Relaxed crystal structures

ThHfBr8 (I-4m2), relaxed in r2SCAN+rVV10:
{"group": "I-4m2", "cell": {"a": 8.673, "c": 7.85}, "sites": [["Th", "2a", 0, 0, 0], ["Hf", "2c", 0, 0.5, 0.25], ["Br", "8i", 0.3199, 0, 0.0705], ["Br", "8i", 0.2026, 0, 0.6678]]}

ThHfBr8 (C2), relaxed in r2SCAN+rVV10:
{"group": "I2", "cell": {"a": 7.045, "b": 10.138, "c": 9.45, "beta": 105.05}, "sites": [["Hf", "2a", 0, 0, 0], ["Th", "2b", 0.5, 0.2682, 0], ["Br", "4c", 0.37, 0.0146, 0.1421], ["Br", "4c", 0.0858, 0.1672, 0.8194], ["Br", "4c", 0.0574, 0.8054, 0.832], ["Br", "4c", 0.7531, 0.4689, -0.0011]]}

ThHfBr2Cl6 (C2), relaxed in r2SCAN+rVV10:
{"group": "I2", "cell": {"a": 6.89, "b": 9.567, "c": 8.992, "beta": 103.46}, "sites": [["Hf", "2a", 0, 0, 0], ["Th", "2b", 0.5, 0.2677, 0], ["Cl", "4c", 0.3545, 0.0162, 0.1342], ["Cl", "4c", 0.0951, 0.1677, 0.8268], ["Cl", "4c", 0.0462, 0.8083, 0.8271], ["Br", "4c", 0.7558, 0.482, 1.0021]]}

ThI2Cl2 (C2/c), relaxed in r2SCAN+rVV10:
{"group": "I2/a", "cell": {"a": 6.641, "b": 13.603, "c": 7.393, "beta": 94.05}, "sites": [["Th", "4e", 0.25, 0.1178, 0], ["I", "8f", 0.4903, 0.1903, 0.3583], ["Cl", "8f", 0.9292, 0.0495, 0.1849]]}
